Relaxed structures: Fd-3m LaRu2(111) on Fm-3m Al(111)

1 cell of LaRu2(111) on 4 of Al(111), with [1-10] along [10-1]; the film is strained by +3.9% and +3.9% in the plane and −6.1% along its normal. The learned potential PET-MAD placed the film on the substrate, for up to three pairs of terminations. DFT then relaxed up to 6 Å on each side of the interface, with the rest of the substrate held and the rest of the film rigid, and the same atoms of each slab alone.

The interface (24 Al, 6 La and 12 Ru atoms), relaxed in r2SCAN+rVV10:
42
Lattice="5.6254 0 0 -2.8127 4.8717 0 0 0 40.32" pbc="T T F"
Al 1.405 0.803 7.419
Al 4.217 0.803 7.419
Al -0.002 3.239 7.419
Al 2.811 3.239 7.419
Al 0.002 1.62 9.738
Al 2.814 1.62 9.738
Al -1.405 4.056 9.738
Al 1.408 4.056 9.738
Al 0 0 12.034
Al 2.813 0 12.034
Al -1.406 2.436 12.034
Al 1.406 2.436 12.034
Al 1.406 0.812 14.331
Al 4.219 0.812 14.331
Al 0 3.248 14.331
Al 2.813 3.248 14.331
Al 2.814 1.625 16.587
Al 0.019 1.597 16.671
Al -1.411 4.065 16.651
Al 1.441 4.058 16.671
Al -1.377 2.422 18.879
Al 0.029 4.857 18.883
Al 1.405 2.439 18.964
Ru 2.902 1.579 20.758
Al 5.169 0.24 21.172
La -0.298 3.411 21.663
Ru 1.139 0.996 23.051
Ru 2.517 3.346 23.056
Ru 3.857 1.024 23.207
La -0.237 3.402 24.778
Ru 5.414 0.159 25.048
La 2.553 1.769 25.763
Ru -0.396 1.694 27.259
Ru -1.794 4.131 27.255
Ru 1.022 4.129 27.256
La 2.335 1.648 28.819
Ru -0.518 3.245 29.367
La 5.181 0.046 29.803
Ru 3.913 2.56 31.367
Ru 2.744 0.153 31.51
Ru 1.275 2.757 31.501
La 0.571 0.629 32.938

The strained slab of Fd-3m LaRu2(111) alone (6 La and 12 Ru atoms), relaxed in r2SCAN+rVV10:
18
Lattice="5.6254 0 0 -2.8127 4.8717 0 0 0 25.6" pbc="T T F"
La -0.169 3.341 7.049
Ru 2.642 1.716 7.071
Ru 1.092 0.822 8.652
Ru 4.182 0.827 8.659
Ru 2.647 3.492 8.661
La -0.186 3.33 10.38
Ru 5.432 0.073 10.984
La 2.628 1.703 11.333
Ru -0.226 1.688 12.929
Ru -1.625 4.126 12.925
Ru 1.192 4.123 12.926
La 2.504 1.642 14.489
Ru -0.349 3.239 15.037
La 5.35 0.041 15.473
Ru 4.083 2.555 17.037
Ru 2.913 0.147 17.18
Ru 1.444 2.751 17.171
La 0.741 0.623 18.608

The interface (24 Al, 6 La and 12 Ru atoms), relaxed in r2SCAN+rVV10:
42
Lattice="5.6254 0 0 -2.8127 4.8717 0 0 0 38.4" pbc="T T F"
Al 1.405 0.803 6.506
Al 4.217 0.803 6.506
Al -0.002 3.239 6.506
Al 2.811 3.239 6.506
Al 0.002 1.62 8.824
Al 2.814 1.62 8.824
Al -1.405 4.056 8.824
Al 1.408 4.056 8.824
Al 0 0 11.12
Al 2.813 0 11.12
Al -1.406 2.436 11.12
Al 1.406 2.436 11.12
Al 1.406 0.812 13.417
Al 4.219 0.812 13.417
Al 0 3.248 13.417
Al 2.813 3.248 13.417
Al -0.002 1.603 15.691
Al 2.806 1.601 15.723
Al -1.413 4.091 15.771
Al 1.401 4.093 15.769
Al 1.404 2.439 17.878
Al 4.218 2.434 17.875
Al 0.006 1.583 20.005
Al 2.806 3.247 20.05
La 0 4.86 20.095
Ru -1.388 2.448 21.931
Ru 1.39 2.449 21.943
Ru -2.802 4.857 21.889
La 2.816 0.003 23.453
Ru 2.817 3.236 23.889
La 0 1.631 24.556
Ru 2.821 1.67 26.041
Ru -1.402 4.104 26.04
Ru 1.408 4.096 26.044
La 0.01 1.661 27.703
Ru 2.823 0.042 28.031
La 2.825 3.287 28.644
Ru 1.548 0.778 30.368
Ru 4.102 0.772 30.37
Ru 0.018 3.46 30.365
Ru 0.015 1.683 31.962
La 2.83 3.294 31.975

The strained slab of Fd-3m LaRu2(111) alone (6 La and 12 Ru atoms), relaxed in r2SCAN+rVV10:
18
Lattice="5.6254 0 0 -2.8127 4.8717 0 0 0 25.6" pbc="T T F"
La 1.906 0.492 7.029
Ru 5.355 0.18 8.545
Ru 1.091 2.536 8.545
Ru 3.965 2.552 8.551
La 0.047 4.815 10.133
Ru 2.913 3.161 10.592
La 0.054 1.563 11.183
Ru 2.819 1.602 12.676
Ru -1.404 4.036 12.675
Ru 1.406 4.028 12.68
La 0.008 1.593 14.338
Ru 0.008 4.845 14.666
La 2.823 3.219 15.279
Ru 1.545 0.71 17.003
Ru 4.1 0.704 17.006
Ru 0.016 3.392 17.001
Ru 0.012 1.615 18.597
La 2.828 3.226 18.61
